Relaxed structures: amorphous SiO2/HfO2 with an oxide layer of 75% Pm and 25% Sr

Each slab has the added oxide between SiO2 below and HfO2 above. Learned potentials melted, quenched and relaxed it. DFT then relaxed only its middle, for up to 12 steps.

A slab (Hf24O107Pm6Si24Sr2), relaxed in r2SCAN:
163
Lattice="10.5 0 0 0 10.5 0 0 0 29" pbc="T T F"
O 5.676 0.878 5.043
O 5.989 3.707 5.175
O 4.788 8.552 5.259
O 7.83 5.786 5.451
O 5.156 6.067 5.806
Si 5.959 2.256 5.925
O -0.001 6.681 5.898
O 2.629 6.923 5.938
Si 5.198 10.013 5.862
Si 6.423 5.077 5.951
Si 4.192 7.309 6.165
O 2.158 2.069 6.32
O 1.403 4.589 6.315
Si 8.938 6.659 6.306
O 8.448 8.192 6.299
O 8.978 0.225 6.534
O 7.445 2.252 6.549
O 3.774 10.405 6.531
Si 1.363 6.176 6.638
O 10.113 2.678 6.841
O 6.44 9.789 6.883
O 4.737 2.256 7.026
Si 1.163 3.161 7.001
Si 3.377 1.341 7.115
Si 8.837 1.728 7.146
Si 8.029 9.513 7.091
O 6.666 4.734 7.545
O 8.926 6.031 7.816
O 4.245 7.67 7.763
O 1.363 6.406 8.266
O 6.693 7.176 8.386
Si 7.486 5.762 8.5
O 2.813 1.052 8.613
O 1.645 3.34 8.557
O 8.263 9.516 8.702
O 8.643 1.626 8.754
Si 5.213 7.354 9.003
Si 2.572 2.403 9.543
O 4.815 5.855 9.588
Si 8.112 0.281 9.728
Si 1.684 6.773 9.838
O 3.88 3.305 9.882
O 7.787 5.261 9.974
O 5.163 8.45 10.11
O 6.648 0.474 10.344
O 2.572 8.11 10.26
Sr 9.78 3.51 10.435
O 2.386 5.415 10.371
Si 3.885 4.832 10.455
O 0.272 6.763 10.613
O 1.643 2.236 10.824
O 9.245 0.173 10.866
Si 3.917 8.653 11.126
Si 7.6 5.401 11.623
O 4.237 10.17 11.592
Si 5.912 0.112 11.877
O 7.771 3.888 12.007
O 4.273 4.86 12.022
O 6.344 6.319 12.02
O 0.94 0.231 12.229
O 8.795 6.301 12.177
Si 10.256 6.959 12.169
O 3.991 7.52 12.329
Si 9.926 10.137 12.275
Si 1.165 1.827 12.368
O 10.073 8.543 12.361
O 6.605 9.286 12.432
O 10.284 2.633 12.544
Si 4.904 6.179 12.739
O 6.094 1.417 12.764
O 0.604 6.215 13.29
O 2.28 2.219 13.427
O 9.143 0.225 13.532
Pm 8.026 2.29 13.658
O 5.053 6.23 14.316
Sr 2.371 7.297 14.492
Pm 6.691 8.365 14.507
O 1.452 9.627 14.932
Si 2.551 2.7 14.974
O 2.914 4.277 14.954
O 5.118 9.97 15.008
O 8.779 3.869 15.193
Pm 0.21 4.892 15.359
O 3.517 1.569 15.624
Pm 9.914 0.012 15.767
O 7.721 1.179 15.758
O 1.141 2.656 15.844
O 8.524 8.696 15.788
Hf 3.091 9.994 15.932
Hf 5.754 0.887 16.258
O 3.654 8.073 16.348
O 5.78 2.853 16.409
Pm 4.744 4.87 16.405
O 0.893 6.876 16.4
O 6.348 7.664 16.663
Pm 8.077 3.115 17.281
O 6.708 4.932 17.618
O 4.33 10.424 17.553
O 10.055 1.562 17.668
O 10.193 4.333 17.698
O 2.014 9.742 17.663
O 2.831 4.009 17.777
Hf 8.004 8.386 17.808
O 9.846 9.479 17.839
O 6.712 10.089 17.757
Hf 4.946 8.281 17.93
Hf 1.117 2.866 18.013
Hf 0.866 8.043 18.029
O 4.32 6.354 18.401
O 9.453 7.062 18.487
O 6.638 7.467 19.099
O 1.484 1.423 19.349
O 8.091 1.667 19.34
O 1.429 6.561 19.275
Hf 3.139 0.177 19.369
Hf 9.976 0.302 19.386
Hf 2.974 5.186 19.399
Hf 10.043 5.423 19.431
Hf 6.357 5.538 19.419
Hf 6.563 0.513 19.582
O 4.75 1.361 19.61
O 8.211 4.585 19.817
O 4.527 9.15 19.841
O 1.145 4.06 19.857
O 1.032 9.368 19.922
O 8.241 9.552 19.861
O 4.75 4.34 19.956
O 2.948 5.331 21.55
O 6.446 5.334 21.549
O 2.947 0.081 21.55
O 6.447 0.085 21.551
O 9.94 0.086 21.552
O 9.939 5.335 21.55
O 2.952 2.805 21.742
O 6.452 2.808 21.747
O 9.951 2.809 21.747
O 2.953 8.056 21.743
O 6.453 8.058 21.748
O 9.95 8.06 21.747
Hf 1.202 3.922 22.034
Hf 4.702 3.923 22.034
Hf 8.2 3.925 22.037
Hf 1.202 9.172 22.035
Hf 4.703 9.172 22.035
Hf 8.2 9.175 22.039
Hf 2.952 1.336 23.134
Hf 6.452 1.337 23.137
Hf 9.951 1.339 23.137
Hf 2.952 6.585 23.133
Hf 6.452 6.585 23.136
Hf 9.951 6.588 23.135
O 1.198 0.043 23.504
O 4.702 0.042 23.507
O 8.197 0.046 23.511
O 1.198 5.293 23.502
O 4.701 5.292 23.506
O 8.197 5.295 23.509
O 1.204 2.484 23.561
O 4.7 2.484 23.561
O 8.203 2.487 23.563
O 1.204 7.733 23.56
O 4.701 7.734 23.561
O 8.203 7.737 23.563

A slab (Hf24O107Pm6Si24Sr2), relaxed in r2SCAN:
163
Lattice="10.5 0 0 0 10.5 0 0 0 29" pbc="T T F"
O 8.543 4.627 5.127
O 10.306 6.548 5.149
O 1.223 1.496 5.158
O 0.797 4.043 5.151
O 3.434 2.932 5.442
O 5.775 4.204 5.388
O 0.224 9.252 5.486
Si 10.056 5 5.631
Si 1.808 2.898 5.767
Si 1.114 0.074 5.939
Si 7.151 4.893 5.951
O 6.842 6.506 5.983
O 2.092 7.518 5.979
Si 0.482 7.724 6.031
O 2.669 10.062 5.992
Si 4.738 3.371 6.345
O 4.549 8.046 6.289
Si 3.081 8.616 6.627
Si 5.918 7.465 6.92
O 5.706 2.26 7.115
O 0.391 0.531 7.307
O 10.038 4.964 7.262
O 1.788 3.089 7.404
O 7.397 4.171 7.397
O 6.677 8.809 7.402
O 8.363 1.619 7.492
O 4.088 4.281 7.541
O 0.072 7.45 7.606
Si 7.131 2.637 7.882
Si 9.507 0.617 8.115
O 5.611 6.534 8.212
O 2.691 8.867 8.192
O 8.942 9.605 8.219
Si 2.647 4.184 8.276
O 1.87 5.605 8.266
Si 0.286 5.98 8.287
Si 7.537 9.067 8.747
O 6.739 2.567 9.412
O 9.877 0.833 9.658
O 10.003 5.877 9.653
Si 5.888 6.88 9.749
O 7.013 10.371 9.746
O 2.713 3.79 9.845
O 7.254 7.835 9.768
Si 3.186 8.729 9.837
O 4.591 7.776 10.187
O 0.256 3.002 10.444
Si 6.958 1.373 10.456
O 6.233 5.59 10.642
O 1.957 7.976 10.623
O 3.631 10.051 10.614
Si 9.864 1.746 10.971
Si 1.639 3.644 11.051
Si 10.058 5.777 11.246
O 8.265 1.963 11.265
O 5.875 1.328 11.618
O 0.917 4.989 11.695
O 8.723 5.023 11.746
O 10.242 7.231 11.875
Si 7.11 5.27 11.999
Si 1.22 7.914 12.105
Pm 5.543 9.568 12.202
O 2.231 2.927 12.327
O 10.429 1.282 12.37
Sr 2.568 0.567 12.712
O 7.064 6.775 12.691
O 6.583 3.997 12.796
O 0.896 9.321 12.76
O 2.068 6.999 13.171
O 7.724 0.275 13.398
O 3.75 8.935 13.374
Hf 6.845 2.054 13.486
Pm 0.443 3.223 13.849
O 5.227 0.742 13.925
Si 7.359 7.33 14.191
Si 3.088 7.746 14.223
Pm 9.756 10.147 14.156
O 6.368 8.613 14.331
O 1.002 1.154 14.635
O 8.72 2.849 14.585
O 8.847 7.791 14.647
O 4.142 6.706 14.848
O 6.983 6.14 15.232
O 2.113 8.237 15.471
Hf 6.128 10.278 15.468
O 6.538 2.009 15.632
O 1.327 3.638 15.828
O 4.537 4.012 16.1
O 8.225 10.25 16.098
O 4.35 9.817 16.248
Hf 5.17 5.874 16.297
Hf 8.43 3.234 16.535
Pm 1.501 1.542 16.679
O 9.491 4.856 16.849
Pm 8.607 6.936 16.846
Si 1.482 8.531 16.915
O 0.611 9.883 17.006
Hf 5.406 2.705 17.192
O 6.786 4.46 17.397
O 0.454 7.331 17.358
O 9.753 1.897 17.484
Pm 1.337 5.136 17.467
O 6.307 7.152 17.545
O 3.664 1.566 17.642
O 3.526 6.087 17.602
O 6.212 10.465 17.733
Hf 8.144 0.279 17.998
O 7.303 2.256 18.14
O 2.574 8.669 18.211
Hf 4.329 10.043 18.229
O 8.304 8.757 18.698
O 1.548 3.246 18.802
O 4.982 3.408 19.159
Hf 3.506 6.997 19.348
Hf 6.736 7.642 19.412
Hf 10.29 2.291 19.504
Hf 7.016 4.186 19.463
O 4.908 8.569 19.476
Hf 3.318 2.324 19.554
O 7.973 6.023 19.632
Sr 0.169 8.892 19.573
O 9.078 0.653 19.824
O 8.873 3.598 19.762
O 4.617 0.779 19.885
O 1.569 0.928 19.907
O 5.246 6.013 19.949
O 1.762 6.205 19.858
O 3.352 2.136 21.553
O 6.857 2.137 21.553
O 10.346 2.14 21.558
O 3.362 7.391 21.558
O 6.856 7.39 21.562
O 10.355 7.392 21.567
O 3.356 4.863 21.744
O 6.855 4.862 21.753
O 10.353 4.866 21.756
O 3.352 10.111 21.752
O 6.855 10.109 21.754
O 10.351 10.112 21.759
Hf 1.602 0.729 22.041
Hf 5.104 0.725 22.036
Hf 8.602 0.729 22.042
Hf 1.606 5.982 22.043
Hf 5.106 5.98 22.041
Hf 8.603 5.981 22.049
Hf 3.354 3.394 23.135
Hf 6.853 3.389 23.139
Hf 10.352 3.393 23.143
Hf 3.355 8.643 23.145
Hf 6.853 8.642 23.149
Hf 10.353 8.645 23.152
O 1.602 2.102 23.509
O 5.105 2.097 23.505
O 8.6 2.099 23.516
O 5.105 7.347 23.518
O 8.603 7.349 23.524
O 1.612 7.35 23.517
O 1.607 4.542 23.565
O 5.101 4.539 23.565
O 8.601 4.541 23.573
O 1.603 9.793 23.573
O 5.103 9.791 23.569
O 8.601 9.793 23.577

A slab (Hf24O107Pm6Si24Sr2), relaxed in r2SCAN:
163
Lattice="10.5 0 0 0 10.5 0 0 0 29" pbc="T T F"
O 4.267 8.167 5.028
O 5.078 5.465 5.082
O 4.216 2.88 5.157
O 3.462 0.288 5.271
O 9.48 2.924 5.468
O 6.843 3.628 5.521
O 1.594 2.156 5.551
Si 5.203 6.975 5.707
O 1.657 8.867 5.667
Si 3.172 1.799 5.827
Si 5.261 3.991 5.782
O 6.788 7.422 5.81
Si 3.259 9.254 5.778
O 10.28 0.239 5.904
O 8.656 5.58 5.991
O 9.494 8.159 6.04
Si 0.085 1.847 6.1
Si 8.335 3.964 6.095
Si 0.212 9.227 6.391
Si 8.275 7.118 6.471
O 4.516 6.729 7.147
O 3.715 9.208 7.349
O 3.427 1.845 7.438
O 4.916 3.97 7.394
O 0.013 2.103 7.701
O 8.313 3.641 7.676
O 0.502 9.185 8.009
O 8.092 7.309 8.092
Si 3.869 7.798 8.147
Si 4.4 2.756 8.367
Si 9.313 2.744 8.569
O 2.362 7.375 8.575
O 5.733 1.923 8.762
O 8.363 1.521 9.021
Si 1.04 8.238 9.175
O 4.605 7.651 9.554
O 3.695 3.241 9.735
Si 8.566 7.319 9.672
O 10.242 7.403 9.687
Si 6.983 1.798 9.82
O 10.042 3.458 9.816
Pm 3.666 5.578 10.071
O 8.133 5.826 10.123
O 1.754 9.186 10.263
O 0.525 1.054 10.403
O 7.133 3.273 10.499
O 7.838 8.465 10.611
O 6.845 0.526 10.78
Si 1.65 0.1 11.028
O 3.081 0.907 10.955
Si 0.229 2.564 11.009
Si 7.17 4.826 10.98
O 5.659 5.389 10.97
Si 3.205 2.508 11.237
O 1.728 3.151 11.288
Si 7.617 9.845 11.675
O 2.507 5.633 11.847
Sr 5.364 7.686 12.065
O 9.897 2.519 12.321
O 9.009 10.215 12.308
O 4.137 2.959 12.422
O 7.779 4.924 12.459
O 1.043 7.605 12.516
O 1.367 10.261 12.603
O 6.497 9.549 12.813
Si 1.399 6.061 12.936
O 10.457 5.301 13.075
O 3.41 8.676 13.293
Si 1.778 8.836 13.277
Si 8.909 5.043 13.601
Pm 9.555 1.111 13.982
O 5.015 6.4 14.085
O 8.874 3.62 14.406
Pm 4.282 4.226 14.371
O 2.176 5.947 14.387
O 7.183 1.62 14.603
O 8.491 6.205 14.626
Pm 5.347 0.332 14.765
O 1.4 8.582 14.815
Hf 3.565 7.502 15.112
Si 7.64 3.016 15.342
O 0.75 0.845 15.402
O 6.445 4.102 15.39
O 4.069 2.276 15.577
O 5.329 8.594 15.632
Pm 6.636 6.386 16.048
Sr 0.025 6.619 15.97
O 9.806 8.974 16.337
O 4.167 6.095 16.469
Hf 1.09 9.865 16.532
O 8.574 2.51 16.558
O 2.973 8.898 16.587
O 5.125 0.452 17.1
Hf 3.894 2.13 17.591
O 8.568 6.385 17.57
Hf 4.661 9.065 17.621
O 1.644 6.665 17.802
O 2.384 0.748 17.935
O 4.723 3.96 17.976
O 6.372 7.85 17.998
O 2.234 3.807 18.089
O 7.352 3.995 18.343
Hf 3.451 5.567 18.308
Pm 8.736 8.827 18.3
O 7.922 0.554 18.435
Hf 8.675 2.484 18.538
O 0.464 9.496 18.635
O 3.822 7.562 18.915
O 9.775 4.454 19.13
Si 8.905 5.852 19.079
O 0.002 1.98 19.326
O 5.114 1.94 19.361
O 9.938 7.078 19.549
Hf 1.416 7.567 19.572
O 5.067 9.547 19.591
Hf 1.438 0.497 19.702
Hf 1.147 3.76 19.727
Hf 5.974 3.828 19.665
Hf 6.467 0.462 19.833
O 4.993 5.622 19.854
Hf 5.747 7.533 19.923
O 2.141 5.643 20.177
O 7.65 5.927 20.151
O 2.381 2.239 20.317
O 7.532 2.306 20.304
O 7.476 9.125 20.307
O 2.298 9.267 20.342
O 1.115 0.486 21.913
O 6.365 0.483 21.914
O 1.115 3.984 21.915
O 6.363 3.985 21.915
O 1.115 7.485 21.913
O 6.365 7.481 21.913
O 3.643 0.485 22.114
O 8.895 0.482 22.113
O 3.643 3.988 22.113
O 8.893 3.979 22.114
O 3.644 7.485 22.111
O 8.894 7.482 22.111
Hf 2.533 2.236 22.398
Hf 7.782 2.231 22.399
Hf 2.532 5.737 22.398
Hf 7.783 5.732 22.398
Hf 2.533 9.234 22.398
Hf 7.783 9.233 22.398
Hf 5.118 0.483 23.5
Hf 10.371 0.48 23.501
Hf 5.118 3.985 23.502
Hf 10.369 3.98 23.501
Hf 5.12 7.483 23.5
Hf 10.368 7.481 23.5
O 1.166 2.232 23.871
O 3.972 2.237 23.926
O 6.413 2.233 23.87
O 9.225 2.23 23.926
O 1.167 5.735 23.872
O 3.975 5.737 23.925
O 6.417 5.736 23.872
O 9.226 5.731 23.923
O 1.166 9.233 23.871
O 3.974 9.233 23.925
O 6.415 9.236 23.87
O 9.225 9.231 23.925

A slab (Hf24O107Pm6Si24Sr2), relaxed in r2SCAN:
163
Lattice="10.5 0 0 0 10.5 0 0 0 29" pbc="T T F"
O 6.141 0.869 5.033
O 5.346 5.989 5.212
O 4.824 8.987 5.154
O 8.602 1.873 5.32
O 6.362 3.542 5.26
O 3.577 0.885 5.654
Si 7.016 2.098 5.66
Si 4.957 0.007 5.761
O 0.947 1.643 5.794
O 10.083 3.88 5.783
O 9.335 6.486 5.844
Si 5.143 7.518 5.821
O 1.465 5.712 5.888
Si 9.977 2.309 6.129
Si 5.979 4.816 6.19
Si 10.425 5.354 6.34
O 6.708 7.78 6.302
O 1.809 9.721 6.446
Si 2.174 0.802 6.474
Si 7.979 6.825 6.72
O 3.753 7.246 6.684
O 7.331 5.355 6.909
Si 2.366 6.455 7.039
O 6.782 2.084 7.273
O 5.356 10.391 7.359
O 5.014 4.557 7.47
O 1.222 7.476 7.584
O 9.706 1.882 7.676
Si 1.21 9.049 7.793
O 10.347 5.186 7.955
O 8.545 7.534 8.039
Si 6.513 0.741 8.13
O 2.41 1.189 8.07
O 10.334 9.829 8.069
O 7.905 10.429 8.149
O 2.702 5.34 8.165
Si 9.359 0.531 8.51
Si 4.13 4.897 8.787
O 2.123 9.424 9.106
Si 2.406 0.458 9.478
Si 10.197 4.925 9.544
O 6.067 1.4 9.551
O 4.221 3.429 9.577
Si 8.788 7.334 9.653
O 10.223 3.347 9.785
O 4.603 6.003 9.845
O 8.776 5.679 9.936
O 9.399 0.928 10.069
O 10.278 7.808 10.189
O 3.777 0.699 10.26
Si 4.765 2.021 10.325
O 7.626 8.09 10.416
O 1.39 1.23 10.475
Si 10.462 2.009 10.642
O 0.798 5.503 10.597
O 2.458 7.476 10.769
Si 3.97 7.003 11.058
O 5.136 8.088 11.125
Si 0.908 7.063 11.177
Sr 6.18 4.591 11.661
Si 6.674 8.134 11.771
O 4.881 2.368 11.867
O 10.451 2.454 12.161
O 3.907 5.944 12.288
O 6.927 6.73 12.56
O 6.889 9.46 12.605
O 0.64 7.171 12.749
Pm 3.036 0.718 12.913
O 3.88 9.257 13.146
O 8.628 0.954 13.208
O 0.743 0.343 13.542
Si 10.085 1.511 13.516
O 5.501 4.694 13.871
Si 4.18 5.647 13.895
Sr 0.62 4.865 13.957
Hf 7.477 10.235 14.413
O 10.182 2.712 14.585
O 2.97 4.879 14.61
O 4.682 7.06 14.626
O 8.517 8.366 14.6
Si 4.23 8.718 14.635
Pm 0.187 8.922 14.775
O 3.185 1.418 14.928
Pm 7.154 6.649 14.928
O 6.582 1.562 15.057
O 5.69 9.303 15.149
O 2.786 8.91 15.395
Pm 4.729 2.949 15.456
O 9.235 5.404 15.495
O 9.137 0.209 15.589
Pm 8.273 2.896 15.817
O 6.543 4.475 16.226
Pm 2.59 0.109 16.992
O 0.434 9.259 17.063
O 4.568 1.541 17.417
O 4.064 4.122 17.432
O 7.609 6.639 17.443
O 0.887 6.697 17.371
O 0.588 1.396 17.478
Hf 9.592 5.607 17.48
O 4.472 9.387 17.52
O 7.663 9.393 17.483
Hf 9.468 0.091 17.637
O 7.708 1.449 17.575
O 4.208 6.611 17.65
O 0.678 4.221 17.749
Hf 6.021 0.031 17.909
Hf 5.856 5.387 17.879
O 8.602 3.964 18.044
Hf 2.455 5.367 17.998
Hf 0.739 8.097 18.932
Hf 0.879 2.597 19.03
Hf 4.208 2.725 19.043
Hf 7.734 8.018 19.034
Hf 4.204 8.111 19.05
O 2.415 9.134 19
Hf 7.664 2.649 19.164
O 5.992 3.878 19.177
O 9.519 9.217 19.219
O 2.541 1.434 19.412
O 2.536 3.931 19.4
O 9.501 6.621 19.368
O 6.032 9.178 19.438
O 9.507 1.607 19.519
O 2.43 6.648 19.541
O 6.051 6.652 19.535
O 5.981 1.358 19.554
O 0.753 2.565 21.187
O 4.246 2.567 21.185
O 7.754 2.564 21.184
O 0.751 7.814 21.182
O 4.246 7.817 21.182
O 7.754 7.815 21.179
O 0.755 0.038 21.377
O 4.254 0.042 21.376
O 7.755 0.04 21.378
O 0.757 5.287 21.378
O 4.254 5.29 21.377
O 7.756 5.288 21.371
Hf 2.504 1.159 21.669
Hf 6.006 1.157 21.668
Hf 9.506 1.156 21.669
Hf 2.504 6.408 21.668
Hf 6.006 6.406 21.663
Hf 9.507 6.405 21.665
Hf 0.755 3.821 22.771
Hf 4.254 3.824 22.768
Hf 7.756 3.823 22.764
Hf 0.754 9.07 22.767
Hf 4.254 9.073 22.766
Hf 7.755 9.069 22.765
O 2.504 2.531 23.141
O 6.004 2.532 23.136
O 9.505 2.529 23.14
O 2.502 7.781 23.137
O 6.005 7.78 23.131
O 9.504 7.778 23.134
O 2.507 4.974 23.198
O 6.008 4.972 23.192
O 9.504 4.972 23.194
O 2.506 10.223 23.196
O 6.005 10.221 23.195
O 9.506 10.219 23.196

A slab (Hf24O107Pm6Si24Sr2), relaxed in r2SCAN:
163
Lattice="10.5 0 0 0 10.5 0 0 0 29" pbc="T T F"
O 1.266 4.502 5.216
O 0.423 7.21 5.324
O 9.204 5.132 5.393
O 2.024 1.841 5.541
O 6.231 4.824 5.581
O 7.524 7.031 5.649
O 1.295 9.807 5.609
O 6.347 9.361 5.731
Si 0.225 5.643 5.78
O 9.134 9.117 5.764
O 3.734 3.728 5.925
Si 2.143 3.384 6.045
Si 7.704 5.474 5.987
Si 0.193 8.676 6.049
O 3.873 10.435 6.133
Si 7.675 8.526 6.211
Si 2.305 0.413 6.275
Si 4.957 4.532 6.609
Si 5.14 9.681 6.806
O 4.251 5.845 7.248
O 0.579 5.734 7.374
O 7.866 5.01 7.536
O 4.654 8.32 7.545
O 1.551 3.405 7.587
O 0.396 8.59 7.641
O 5.615 3.677 7.826
O 7.579 8.41 7.836
O 2.048 0.667 7.858
O 5.914 10.472 8.008
O 7.849 2.363 8.275
Si 4.088 7.032 8.335
Si 7.139 3.821 8.355
Si 1.022 4.642 8.499
O 2.556 7.418 8.685
Si 7.001 9.549 8.831
O 10.283 1.327 9.022
Si 1.189 8.236 8.989
Si 1.261 0.673 9.262
Si 8.724 1.502 9.436
O 2.322 4.865 9.467
O 8.114 10.497 9.471
O 10.301 4.642 9.583
O 4.54 6.255 9.671
O 1.255 9.633 9.792
O 7.046 4.36 9.895
O 0.322 7.268 9.927
O 6.114 8.718 9.876
O 2.067 1.463 10.4
Si 3.576 5.171 10.457
Si 10.074 5.979 10.525
O 8.506 6.428 10.475
O 4.451 3.797 10.767
O 8.678 2.029 10.98
Si 7.294 5.495 11.015
Si 6.012 8.204 11.388
O 6.141 6.562 11.46
O 3.11 5.765 11.867
Si 2.34 1.499 12.002
O 6.385 2.243 12.105
Si 4.906 2.951 12.077
O 10.431 5.878 12.075
O 4.003 1.569 12.209
O 4.638 8.536 12.152
O 7.164 8.915 12.236
O 7.587 4.85 12.438
Si 7.987 1.985 12.469
O 1.645 2.763 12.626
O 1.921 0.103 12.723
Sr 9.344 8.158 12.873
O 8.032 0.596 13.329
Pm 1.516 4.827 13.349
O 4.707 3.903 13.369
Pm 5.674 10.326 13.443
O 8.688 2.937 13.599
Pm 4.618 6.546 13.557
Si 1.689 10.05 14.242
Hf 8.199 4.901 14.328
O 0.698 8.799 14.258
O 7.936 6.92 14.613
O 2.868 6.05 14.672
O 5.555 8.498 14.777
O 10.191 5.191 14.851
O 5.875 1.614 15.021
O 0.895 0.768 15.088
O 3.071 9.832 15.062
O 2.933 2.662 15.328
Hf 4.889 3.202 15.325
O 6.281 4.826 15.332
Pm 8.86 1.46 15.471
Si 1.697 1.894 16.011
Hf 6.878 7.877 16.042
O 8.413 3.72 16.099
Sr 1.599 7.455 16.143
O 0.404 2.809 16.282
O 7.687 9.642 16.484
Hf 10.351 4.707 16.817
O 9.83 6.666 17.149
O 4.999 7.72 17.23
Pm 4.061 9.845 17.17
O 2.245 1.247 17.411
O 5.287 3.42 17.364
Hf 7.066 4.419 17.408
O 1.683 5.263 17.436
O 7.091 6.418 17.576
O 5.763 0.793 17.938
O 8.824 1.462 17.858
O 2.24 8.898 18.083
O 9.016 4.531 18.419
Hf 7.644 10.205 18.505
O 9.12 8.743 18.915
Hf 9.015 6.715 18.96
Hf 5.564 7.153 19.1
Hf 5.345 2.245 19.161
O 7.035 3.425 19.213
O 6.266 8.938 19.156
Hf 1.995 1.884 19.312
O 0.647 3.43 19.338
O 3.375 3.44 19.256
Hf 2.15 5.035 19.33
Hf 8.992 2.63 19.453
Pm 0.879 8.943 19.711
O 3.738 6.313 19.768
O 0.383 6.461 19.823
O 0.305 0.866 19.884
O 3.75 0.995 19.867
O 7.237 6.345 19.935
O 7.409 1.139 19.954
O 2.017 4.791 21.52
O 5.521 4.783 21.523
O 9.017 4.786 21.52
O 2.012 10.037 21.52
O 5.519 10.034 21.525
O 9.009 10.037 21.523
O 2.018 2.062 21.721
O 5.518 2.058 21.728
O 9.015 2.062 21.724
O 2.015 7.314 21.706
O 5.514 7.308 21.713
O 9.013 7.311 21.71
Hf 0.265 0.947 22.009
Hf 3.765 0.947 22.016
Hf 7.266 0.945 22.017
Hf 0.264 6.196 21.998
Hf 3.763 6.194 22.003
Hf 7.265 6.192 22.003
Hf 2.018 3.533 23.106
Hf 5.519 3.53 23.11
Hf 9.019 3.532 23.108
Hf 2.014 8.778 23.099
Hf 5.516 8.775 23.104
Hf 9.014 8.776 23.102
O 0.269 2.381 23.537
O 3.767 2.381 23.542
O 7.269 2.379 23.544
O 0.267 4.822 23.471
O 3.765 4.821 23.475
O 7.269 4.82 23.478
O 0.265 7.626 23.526
O 3.762 7.626 23.529
O 7.264 7.624 23.53
O 0.26 10.067 23.474
O 3.76 10.065 23.478
O 7.263 10.064 23.483

A slab (Hf24O107Pm6Si24Sr2), relaxed in r2SCAN:
163
Lattice="10.5 0 0 0 10.5 0 0 0 30" pbc="T T F"
O 4.432 2.27 5.48
O 1.666 3.479 5.597
O 6.175 0.134 5.765
O 9.395 3.806 5.824
O 7.003 2.709 5.898
O 8.606 9.774 6.149
Si 5.783 1.675 6.207
Si 3.135 2.977 6.213
O 7.207 5.324 6.44
O 6.801 7.912 6.422
Si 0.353 3.848 6.548
O 0.163 8.031 6.472
Si 7.929 3.869 6.55
Si 7.053 9.508 6.591
O 0.58 0.2 6.705
O 3.737 4.37 6.778
O 2.503 6.864 6.925
Si 10.016 9.482 6.888
O 2.725 1.775 7.218
O 0.433 5.36 7.165
Si 6.63 6.561 7.327
Si 0.928 6.899 7.378
Si 3.577 5.791 7.524
O 5.041 6.431 7.615
Si 1.262 1.297 7.708
O 0.365 2.667 7.695
O 5.627 1.62 7.841
O 8.175 3.65 8.137
O 6.676 9.743 8.164
O 9.646 9.429 8.456
O 7.392 6.573 8.771
Si 6.426 0.661 8.899
O 0.65 7.372 8.933
O 2.892 5.455 8.955
O 1.536 0.612 9.137
O 7.923 1.244 9.162
Si 8.569 2.659 9.453
Si 10.192 8.514 9.646
O 10.007 2.06 10.167
O 5.682 0.599 10.312
Si 7.588 7.029 10.301
O 8.999 7.791 10.421
Si 0.592 0.766 10.471
Si 2.859 5.949 10.516
O 3.657 7.401 10.537
O 6.283 7.908 10.638
O 7.787 3.363 10.67
O 0.247 9.634 10.72
O 3.893 4.918 11.305
O 1.47 6.006 11.284
O 7.719 5.823 11.35
Si 4.884 7.878 11.457
O 1.333 1.256 11.789
Si 5.846 0.123 11.861
Si 7.603 4.336 11.951
O 4.731 9.406 11.984
O 7.351 10.064 12.125
O 6.084 4.244 12.611
Si 4.761 5.204 12.624
O 5.16 6.802 12.677
Pm 0.449 3.295 12.817
O 5.288 1.159 12.94
O 8.575 3.886 13.123
Pm 0.801 7.478 13.063
O 8.948 8.084 13.319
Pm 2.88 0.29 13.373
O 2.849 8.349 13.359
Si 7.888 9.259 13.479
O 2.526 2.777 13.822
O 0.696 5.234 13.921
O 4.016 5.017 14.026
O 0.7 9.828 14.12
O 8.598 0.03 14.338
O 6.608 8.956 14.418
O 10.33 1.967 14.463
Pm 6.576 2.343 14.613
Si 10.159 0.408 14.75
Si 3.36 3.714 14.846
Pm 4.461 8.146 15.007
O 1.26 7.085 15.409
O 4.569 2.938 15.538
Si 1.051 5.441 15.514
O 3.007 10.059 15.461
O 2.379 4.518 15.9
Sr 8.302 5.87 15.893
Hf 1.419 9.005 16.211
O 10.298 0.123 16.34
O 6.517 0.953 16.267
O 10.375 4.91 16.447
O 7.412 3.477 16.485
Pm 7.857 9.649 16.602
O 6.54 7.557 16.681
O 9.707 8.083 16.806
O 3.216 7.97 16.871
Sr 10.048 2.591 17.393
Hf 6.583 2.298 17.88
O 1.312 9.079 18.234
O 8.207 0.958 18.253
O 4.784 0.961 18.413
O 1.55 1.389 18.378
O 4.665 6.241 18.474
O 8.379 6.189 18.459
O 1.305 6.556 18.625
Hf 6.518 7.268 18.607
Hf 3.284 2.26 18.746
O 5.006 3.483 18.671
Hf 10.003 7.674 18.697
Hf 3.097 7.716 18.816
O 7.886 8.797 18.922
O 5.141 8.631 19.179
O 7.542 3.345 19.366
O 10.253 4.004 19.487
O 2.795 3.913 19.794
Hf 1.244 10.457 19.862
Hf 8.45 0.017 19.998
Hf 8.47 4.871 20.011
Hf 4.657 4.988 19.969
O 10.107 9.202 20.022
Hf 1.218 5.164 20.059
O 2.921 9.257 20.15
Hf 4.755 10.329 20.063
O 6.524 6.002 20.404
O 6.563 0.716 20.531
O 10.09 1.135 20.516
O 3.142 1.236 20.478
O 3.105 6.351 20.528
O 10.034 6.383 20.552
O 1.313 5.117 22.158
O 4.812 5.12 22.156
O 8.322 5.118 22.158
O 1.315 10.367 22.157
O 4.816 10.371 22.157
O 8.322 10.367 22.158
O 1.314 2.395 22.353
O 4.811 2.398 22.35
O 8.312 2.395 22.355
O 1.311 7.645 22.357
O 4.81 7.647 22.353
O 8.308 7.644 22.356
Hf 3.062 1.284 22.64
Hf 6.561 1.285 22.642
Hf 10.063 1.282 22.641
Hf 3.06 6.534 22.642
Hf 6.559 6.534 22.644
Hf 10.06 6.532 22.644
Hf 1.314 3.869 23.742
Hf 4.811 3.869 23.741
Hf 8.315 3.869 23.742
Hf 1.312 9.119 23.743
Hf 4.811 9.12 23.742
Hf 8.312 9.118 23.742
O 3.061 5.165 24.115
O 6.563 5.163 24.112
O 10.064 5.163 24.117
O 3.061 10.414 24.113
O 6.563 10.414 24.112
O 10.063 10.412 24.115
O 3.064 2.723 24.167
O 6.56 2.724 24.166
O 10.063 2.723 24.165
O 3.062 7.974 24.168
O 6.557 7.973 24.17
O 10.059 7.972 24.167
